Relaxed structures from a DFT study of the Σ13 (510)[001] symmetric tilt grain boundary in CsCl-type RhAl

They can include metastable forms and reference structures, such as a clean host or a free molecule. Learned potentials proposed many of the starting structures, and made any amorphous part.

One form of the boundary (42 Al and 42 Rh atoms), relaxed in r2SCAN:
84
Lattice="2.9785 0 0 0 15.1876 0 0 0 25.3522" pbc="T T T"
Rh 1.489 9.349 0.546
Al 0 1.763 0.583
Al 0 14.064 1.146
Rh 1.489 6.452 1.16
Rh 1.489 3.493 1.685
Al 0 11.09 1.741
Rh 1.489 0.61 2.363
Al 0 8.196 2.362
Al 0 5.314 2.889
Rh 1.489 12.923 2.859
Rh 1.489 9.919 3.543
Al 0 2.284 3.68
Rh 1.489 7.136 4.181
Al 0 14.771 4.23
Rh 1.489 4.124 4.432
Al 0 11.696 4.428
Rh 1.489 1.246 5.728
Al 0 5.745 5.728
Al 0 8.826 5.728
Rh 1.489 13.321 5.728
Rh 1.489 4.124 7.023
Al 0 11.696 7.027
Al 0 14.771 7.226
Rh 1.489 7.136 7.274
Al 0 2.284 7.775
Rh 1.489 9.919 7.912
Al 0 5.314 8.566
Rh 1.489 12.923 8.596
Rh 1.489 0.61 9.092
Al 0 8.196 9.093
Al 0 11.09 9.715
Rh 1.489 3.493 9.771
Rh 1.489 6.452 10.296
Al 0 14.064 10.31
Al 0 1.763 10.872
Rh 1.489 9.349 10.909
Al 0 4.654 11.466
Rh 1.489 12.281 11.458
Rh 1.489 0 12.066
Al 0 7.594 12.066
Rh 1.489 2.907 12.673
Al 0 10.533 12.665
Rh 1.489 5.838 13.222
Al 0 13.424 13.259
Al 0 1.124 13.822
Rh 1.489 8.736 13.836
Al 0 4.097 14.417
Rh 1.489 11.695 14.361
Al 0 6.992 15.038
Rh 1.489 14.577 15.039
Rh 1.489 2.265 15.536
Al 0 9.874 15.565
Rh 1.489 5.269 16.219
Al 0 12.904 16.356
Al 0 0.417 16.906
Rh 1.489 8.052 16.857
Al 0 3.492 17.104
Rh 1.489 11.064 17.108
Rh 1.489 1.867 18.404
Al 0 6.361 18.404
Al 0 9.443 18.404
Rh 1.489 13.942 18.404
Al 0 3.492 19.703
Rh 1.489 11.064 19.699
Al 0 0.417 19.902
Rh 1.489 8.052 19.95
Al 0 12.904 20.451
Rh 1.489 5.269 20.588
Al 0 9.874 21.242
Rh 1.489 2.265 21.272
Al 0 6.992 21.769
Rh 1.489 14.577 21.768
Al 0 4.097 22.391
Rh 1.489 11.695 22.447
Al 0 1.124 22.986
Rh 1.489 8.736 22.972
Al 0 13.424 23.548
Rh 1.489 5.838 23.585
Rh 1.489 2.907 24.134
Al 0 10.533 24.142
Rh 1.489 0 24.742
Al 0 7.594 24.742
Al 0 4.654 25.341
Rh 1.489 12.281 25.349

One form of the boundary (86 Al and 86 Rh atoms), relaxed in r2SCAN:
172
Lattice="5.9571 0 0 0 15.1876 0 0 0 26.048" pbc="T T T"
Al 1.491 1.358 0.418
Al 4.464 1.364 0.42
Rh 0.004 8.948 0.417
Rh 2.974 8.945 0.407
Rh 2.981 6.049 1.029
Rh 5.954 6.049 1.021
Al 1.491 13.634 1.01
Al 4.465 13.635 1.005
Rh 0.002 3.121 1.575
Rh 2.975 3.119 1.585
Al 1.49 10.713 1.602
Al 4.467 10.708 1.608
Rh 0 0.207 2.177
Rh 2.978 0.208 2.179
Al 1.488 7.8 2.2
Al 4.468 7.802 2.2
Al 1.489 4.904 2.754
Al 4.467 4.884 2.785
Rh 2.979 12.493 2.78
Rh 5.956 12.494 2.78
Rh 0 9.535 3.338
Rh 2.977 9.534 3.287
Al 1.488 1.951 3.393
Al 4.468 1.953 3.359
Rh 2.979 6.653 3.97
Rh 5.956 6.651 3.982
Al 1.492 14.251 3.963
Al 4.464 14.262 3.97
Rh 0.028 3.742 4.461
Rh 2.949 3.743 4.464
Al 1.464 11.333 4.509
Al 4.492 11.33 4.507
Rh 0.013 0.783 5.178
Rh 2.964 0.795 5.177
Al 1.486 8.349 5.257
Al 4.47 8.348 5.258
Rh 2.98 13.169 5.728
Rh 5.955 13.15 5.729
Al 1.498 5.596 5.77
Al 4.457 5.595 5.78
Al 4.468 2.576 6.027
Rh 2.978 10.168 6.018
Rh 5.956 10.142 6.218
Al 1.488 2.421 6.463
Rh -0.001 7.309 7.228
Al 1.495 14.882 7.232
Al 4.464 14.959 7.239
Rh 5.953 4.25 7.256
Rh 2.98 4.253 7.257
Rh 2.979 7.36 7.282
Al 1.46 11.842 7.276
Al 4.495 11.844 7.275
Rh 2.978 10.318 8.53
Al 4.468 2.742 8.559
Al 1.492 5.679 8.719
Al 4.464 5.709 8.726
Rh 2.98 13.274 8.731
Rh 5.956 13.293 8.738
Al 1.416 8.527 9.112
Al 4.544 8.534 9.114
Rh 2.951 0.938 9.217
Rh 0.033 0.963 9.228
Rh 2.95 3.939 10.05
Al 1.448 11.503 9.995
Al 4.51 11.504 9.993
Rh 0.025 3.952 10.055
Al 4.466 14.501 10.432
Rh 0.001 6.866 10.475
Rh 2.976 6.865 10.469
Al 1.495 14.447 10.474
Al 1.49 2.125 11.01
Al 4.469 2.12 11.11
Rh 0 9.716 11.083
Rh 2.979 9.721 11.183
Al 1.494 5.107 11.716
Al 4.462 5.079 11.675
Rh 2.983 12.694 11.69
Rh 5.954 12.683 11.682
Rh 0.004 0.39 12.279
Rh 2.977 0.398 12.281
Al 1.491 7.991 12.256
Al 4.466 7.99 12.254
Al 4.468 10.89 12.849
Rh 0.005 3.304 12.895
Rh 2.974 3.305 12.891
Al 1.491 10.897 12.85
Rh 2.983 6.242 13.431
Rh 5.953 6.239 13.441
Al 1.493 13.824 13.444
Al 4.466 13.83 13.442
Al 1.492 1.552 14.029
Al 4.466 1.553 14.034
Rh 0.003 9.139 14.045
Rh 2.976 9.139 14.053
Al 1.49 4.479 14.632
Al 4.467 4.474 14.626
Rh 2.982 12.068 14.609
Rh 5.955 12.067 14.599
Al 1.489 7.385 15.224
Al 4.469 7.387 15.224
Rh 0 14.981 15.201
Rh 2.98 14.979 15.203
Rh 0.001 2.693 15.804
Rh 2.978 2.695 15.804
Al 1.49 10.304 15.809
Al 4.468 10.284 15.778
Rh 2.98 5.654 16.311
Rh 0 5.653 16.362
Al 1.489 13.234 16.383
Al 4.469 13.237 16.417
Al 1.493 0.926 16.994
Al 4.465 0.936 16.987
Rh 0.001 8.536 17.006
Rh 2.978 8.535 16.994
Al 1.465 3.857 17.531
Al 4.493 3.854 17.533
Rh 3.008 11.444 17.488
Rh 5.929 11.446 17.485
Rh 2.993 14.393 18.201
Rh 5.944 14.404 18.202
Al 1.487 6.84 18.282
Al 4.471 6.838 18.281
Rh 0.002 2.037 18.753
Rh 2.978 2.018 18.752
Al 1.5 9.593 18.804
Al 4.459 9.592 18.794
Rh 2.979 5.019 19.042
Al 1.489 12.611 19.051
Rh 0.001 5.046 19.242
Al 4.469 12.766 19.487
Al 1.493 0.229 20.263
Al 4.462 0.306 20.256
Al 1.462 3.344 20.299
Al 4.497 3.346 20.3
Rh 2.979 7.828 20.306
Rh 0.001 7.879 20.252
Rh 0.004 10.938 20.28
Rh 2.977 10.935 20.281
Rh 2.979 4.87 21.554
Al 1.49 12.445 21.583
Al 4.465 9.509 21.743
Rh 0.001 1.895 21.762
Rh 2.977 1.914 21.755
Al 1.493 9.479 21.75
Al 1.413 6.653 22.138
Al 4.541 6.66 22.136
Rh 3.006 14.25 22.241
Rh 5.924 14.225 22.252
Al 1.447 3.684 23.017
Al 4.509 3.685 23.019
Rh 3.007 11.249 23.074
Rh 5.932 11.236 23.079
Al 1.491 0.687 23.456
Al 4.463 0.741 23.498
Rh 2.981 8.322 23.493
Rh 5.956 8.322 23.499
Al 4.467 13.062 24.034
Rh 0 5.472 24.107
Al 1.488 13.067 24.134
Rh 2.978 5.466 24.207
Rh 0.003 2.505 24.706
Rh 2.974 2.493 24.714
Al 1.495 10.109 24.699
Al 4.463 10.08 24.74
Al 1.491 7.198 25.278
Al 4.466 7.196 25.28
Rh 2.98 14.789 25.305
Rh 5.954 14.798 25.303
Al 1.489 4.297 25.873
Al 4.466 4.291 25.874
Rh 2.983 11.883 25.915
Rh 5.952 11.883 25.919

One form of the boundary (40 Al and 40 Rh atoms), relaxed in r2SCAN:
80
Lattice="2.9785 0 0 0 15.1876 0 0 0 24.1577" pbc="T T T"
Al 0 2.936 0.138
Al 0 0 0.576
Rh 1.489 7.594 0.576
Al 0 12.252 1.013
Rh 1.489 4.683 1.35
Al 0 9.339 1.626
Rh 1.489 1.792 1.868
Rh 1.489 14.061 2.233
Al 0 6.382 2.475
Rh 1.489 11.056 2.665
Al 0 3.54 3.173
Rh 1.489 8.187 3.485
Al 0 0.716 3.596
Al 0 12.874 3.834
Rh 1.489 5.264 4.375
Al 0 9.86 4.668
Rh 1.489 2.444 5.012
Rh 1.489 14.65 5.146
Al 0 7.086 5.268
Rh 1.489 11.681 5.336
Al 0 1.055 6.615
Al 0 4.168 6.615
Rh 1.489 8.739 6.615
Al 0 13.238 6.615
Rh 1.489 11.681 7.895
Al 0 7.086 7.963
Rh 1.489 14.65 8.085
Rh 1.489 2.444 8.218
Al 0 9.86 8.563
Rh 1.489 5.264 8.856
Al 0 12.874 9.396
Al 0 0.716 9.635
Rh 1.489 8.187 9.745
Al 0 3.54 10.058
Rh 1.489 11.056 10.565
Al 0 6.382 10.755
Rh 1.489 14.061 10.998
Rh 1.489 1.792 11.363
Al 0 9.339 11.604
Rh 1.489 4.683 11.88
Al 0 12.252 12.217
Al 0 0 12.655
Rh 1.489 7.594 12.655
Al 0 2.936 13.092
Rh 1.489 10.504 13.429
Al 0 5.848 13.705
Rh 1.489 13.396 13.947
Rh 1.489 1.127 14.312
Al 0 8.805 14.554
Rh 1.489 4.132 14.744
Al 0 11.648 15.252
Rh 1.489 7.001 15.564
Al 0 14.472 15.675
Al 0 2.314 15.913
Rh 1.489 9.924 16.454
Al 0 5.328 16.747
Rh 1.489 12.743 17.091
Rh 1.489 0.537 17.225
Al 0 8.102 17.346
Rh 1.489 3.506 17.415
Al 0 1.95 18.694
Rh 1.489 6.449 18.694
Al 0 11.02 18.694
Al 0 14.133 18.694
Rh 1.489 3.506 19.974
Al 0 8.102 20.042
Rh 1.489 0.537 20.164
Rh 1.489 12.743 20.297
Al 0 5.328 20.642
Rh 1.489 9.924 20.935
Al 0 2.314 21.475
Al 0 14.472 21.713
Rh 1.489 7.001 21.824
Al 0 11.648 22.137
Rh 1.489 4.132 22.644
Al 0 8.805 22.834
Rh 1.489 1.127 23.077
Rh 1.489 13.396 23.441
Al 0 5.848 23.683
Rh 1.489 10.504 23.959

One form of the boundary (42 Al and 42 Rh atoms), relaxed in r2SCAN:
84
Lattice="2.9785 0 0 0 15.1876 0 0 0 25.3772" pbc="T T T"
Al 0 3.254 0.121
Rh 1.489 10.774 0.402
Al 0 0.305 0.8
Rh 1.489 7.928 0.929
Rh 1.489 5.046 1.315
Al 0 12.487 1.608
Rh 1.489 2.04 1.79
Al 0 9.654 2.257
Al 0 6.874 2.683
Rh 1.489 14.329 2.651
Al 0 3.868 2.937
Rh 1.489 11.389 3.471
Al 0 0.833 3.808
Rh 1.489 8.601 4.127
Rh 1.489 5.633 4.251
Rh 1.489 2.671 4.447
Al 0 13.205 4.387
Al 0 4.224 5.73
Al 0 7.216 5.73
Al 0 10.275 5.73
Rh 1.489 14.857 5.73
Rh 1.489 2.671 7.013
Al 0 13.205 7.073
Rh 1.489 5.633 7.209
Rh 1.489 8.601 7.333
Al 0 0.833 7.653
Rh 1.489 11.389 7.989
Al 0 3.868 8.523
Al 0 6.874 8.777
Rh 1.489 14.329 8.809
Al 0 9.654 9.203
Rh 1.489 2.04 9.671
Al 0 12.487 9.852
Rh 1.489 5.046 10.145
Rh 1.489 7.928 10.531
Al 0 0.305 10.66
Rh 1.489 10.774 11.058
Al 0 3.254 11.34
Rh 1.489 13.706 11.649
Al 0 6.181 11.851
Al 0 9.006 12.297
Rh 1.489 1.482 12.5
Al 0 11.934 12.809
Rh 1.489 4.413 13.09
Al 0 14.882 13.489
Rh 1.489 7.26 13.618
Rh 1.489 10.142 14.004
Al 0 2.701 14.297
Rh 1.489 13.147 14.478
Al 0 5.534 14.945
Rh 1.489 0.858 15.34
Al 0 8.314 15.372
Al 0 11.32 15.626
Rh 1.489 3.798 16.16
Al 0 14.354 16.496
Rh 1.489 6.586 16.815
Rh 1.489 9.555 16.939
Al 0 1.983 17.076
Rh 1.489 12.517 17.136
Rh 1.489 0.33 18.419
Al 0 4.913 18.419
Al 0 7.972 18.419
Al 0 10.963 18.419
Rh 1.489 12.517 19.701
Al 0 1.983 19.762
Rh 1.489 9.555 19.898
Rh 1.489 6.586 20.022
Al 0 14.354 20.341
Rh 1.489 3.798 20.677
Al 0 11.32 21.212
Rh 1.489 0.858 21.497
Al 0 8.314 21.465
Al 0 5.534 21.892
Rh 1.489 13.147 22.359
Al 0 2.701 22.54
Rh 1.489 10.142 22.834
Rh 1.489 7.26 23.22
Al 0 14.882 23.349
Rh 1.489 4.413 23.747
Al 0 11.934 24.028
Rh 1.489 1.482 24.338
Al 0 9.006 24.54
Al 0 6.181 24.986
Rh 1.489 13.706 25.188

The cleaved cell (42 Al and 42 Rh atoms), relaxed in r2SCAN:
84
Lattice="2.9785 0 0 0 15.1876 0 0 0 38.3522" pbc="T T F"
Rh 1.491 13.425 6.604
Al 0.002 8.632 7.214
Al 0.002 11.746 7.572
Rh 1.491 4.126 7.794
Al 0.002 14.61 8.144
Rh 1.491 7.051 8.274
Al 0.002 2.413 8.717
Rh 1.491 10.007 8.716
Al 0.002 5.274 9.357
Rh 1.491 12.872 9.403
Rh 1.491 0.621 9.846
Al 0.002 8.176 9.964
Al 0.002 11.115 10.531
Rh 1.491 3.499 10.586
Al 0.002 14.055 11.092
Rh 1.491 6.421 11.163
Al 0.002 1.746 11.679
Rh 1.491 9.355 11.707
Al 0.002 4.661 12.307
Rh 1.491 12.285 12.271
Rh 1.491 -0.001 12.851
Al 0.002 7.59 12.892
Rh 1.491 2.902 13.471
Al 0.002 10.536 13.476
Rh 1.491 5.837 14.06
Al 0.002 13.427 14.065
Al 0.002 1.117 14.625
Rh 1.491 8.738 14.647
Al 0.002 4.093 15.234
Rh 1.491 11.697 15.166
Rh 1.491 14.577 15.84
Al 0.002 6.994 15.866
Rh 1.491 2.261 16.336
Al 0.002 9.879 16.377
Rh 1.491 5.266 17.038
Al 0.002 12.909 17.161
Al 0.002 0.414 17.713
Rh 1.491 8.06 17.673
Al 0.002 3.484 17.912
Rh 1.491 11.075 17.915
Rh 1.491 1.86 19.213
Al 0.002 6.359 19.21
Al 0.002 9.46 19.211
Rh 1.491 13.942 19.2
Al 0.002 3.49 20.506
Rh 1.491 11.086 20.504
Al 0.002 0.412 20.716
Rh 1.491 8.068 20.747
Al 0.002 12.918 21.273
Rh 1.491 5.275 21.376
Al 0.002 9.89 22.043
Rh 1.491 2.265 22.081
Al 0.002 7.001 22.551
Rh 1.491 14.588 22.605
Al 0.002 4.104 23.18
Rh 1.491 11.706 23.261
Al 0.002 1.126 23.809
Rh 1.491 8.744 23.76
Rh 1.491 5.846 24.352
Al 0.002 13.433 24.376
Rh 1.491 2.921 24.94
Al 0.002 10.538 24.946
Al 0.002 7.599 25.529
Rh 1.491 0 25.58
Al 0.002 4.687 26.115
Rh 1.491 12.288 26.181
Al 0.002 1.774 26.726
Rh 1.491 9.355 26.674
Rh 1.491 6.445 27.257
Al 0.002 14.035 27.353
Rh 1.491 3.528 27.846
Al 0.002 11.102 27.903
Rh 1.491 0.609 28.455
Al 0.002 8.199 28.498
Al 0.002 5.305 29.065
Rh 1.491 12.923 29.167
Rh 1.491 9.957 29.582
Al 0.002 2.408 29.674
Rh 1.491 7.053 30.171
Al 0.002 14.705 30.315
Al 0.002 11.541 30.659
Rh 1.491 4.156 30.759
Rh 1.491 1.234 31.235
Al 0.002 5.861 31.748

The cleaved cell (42 Al and 42 Rh atoms), relaxed in r2SCAN:
84
Lattice="2.9785 0 0 0 15.1876 0 0 0 38.3522" pbc="T T F"
Rh 1.491 4.536 6.311
Rh 1.491 7.544 6.863
Al 0.002 2.86 7.276
Al 0.002 5.824 7.818
Rh 1.491 13.469 7.997
Al 0.002 8.741 8.369
Rh 1.491 1.236 8.467
Al 0.002 11.757 8.934
Rh 1.491 4.118 9.098
Al 0.002 14.652 9.541
Rh 1.491 7.025 9.657
Rh 1.491 9.968 10.08
Al 0.002 2.321 10.157
Al 0.002 5.269 10.779
Rh 1.491 12.851 10.781
Al 0.002 8.215 11.33
Rh 1.491 0.573 11.379
Al 0.002 11.095 11.894
Rh 1.491 3.499 11.956
Rh 1.491 6.439 12.534
Al 0.002 14.006 12.501
Al 0.002 1.743 13.106
Rh 1.491 9.351 13.109
Al 0.002 4.667 13.693
Rh 1.491 12.258 13.663
Al 0.002 7.591 14.281
Rh 1.491 15.164 14.267
Rh 1.491 2.904 14.864
Al 0.002 10.52 14.876
Rh 1.491 5.834 15.439
Al 0.002 13.406 15.461
Al 0.002 1.105 16.021
Rh 1.491 8.726 16.048
Al 0.002 4.091 16.626
Rh 1.491 11.682 16.568
Rh 1.491 14.564 17.232
Al 0.002 6.984 17.256
Rh 1.491 2.254 17.725
Al 0.002 9.865 17.778
Rh 1.491 5.257 18.424
Al 0.002 12.891 18.556
Al 0.002 0.399 19.1
Rh 1.491 8.043 19.072
Al 0.002 3.477 19.301
Rh 1.491 11.056 19.319
Rh 1.491 1.848 20.594
Al 0.002 6.347 20.61
Al 0.002 9.434 20.616
Rh 1.491 13.921 20.596
Al 0.002 3.475 21.896
Rh 1.491 11.048 21.912
Al 0.002 0.397 22.093
Rh 1.491 8.037 22.156
Al 0.002 12.889 22.65
Rh 1.491 5.252 22.785
Rh 1.491 2.242 23.456
Al 0.002 9.855 23.456
Al 0.002 6.976 23.971
Rh 1.491 14.557 23.962
Al 0.002 4.08 24.578
Rh 1.491 11.678 24.661
Al 0.002 1.104 25.173
Rh 1.491 8.712 25.18
Al 0.002 13.411 25.749
Rh 1.491 5.82 25.79
Rh 1.491 2.887 26.31
Al 0.002 10.513 26.353
Rh 1.491 15.171 26.92
Al 0.002 7.568 26.959
Al 0.002 4.63 27.519
Rh 1.491 12.282 27.578
Al 0.002 1.753 28.12
Rh 1.491 9.325 28.084
Al 0.002 14.065 28.71
Rh 1.491 6.444 28.769
Rh 1.491 3.493 29.214
Al 0.002 11.097 29.272
Rh 1.491 0.609 29.826
Al 0.002 8.171 29.965
Al 0.002 5.08 30.285
Rh 1.491 12.913 30.548
Rh 1.491 9.946 30.925
Al 0.002 14.743 31.428
Al 0.002 11.516 32.041
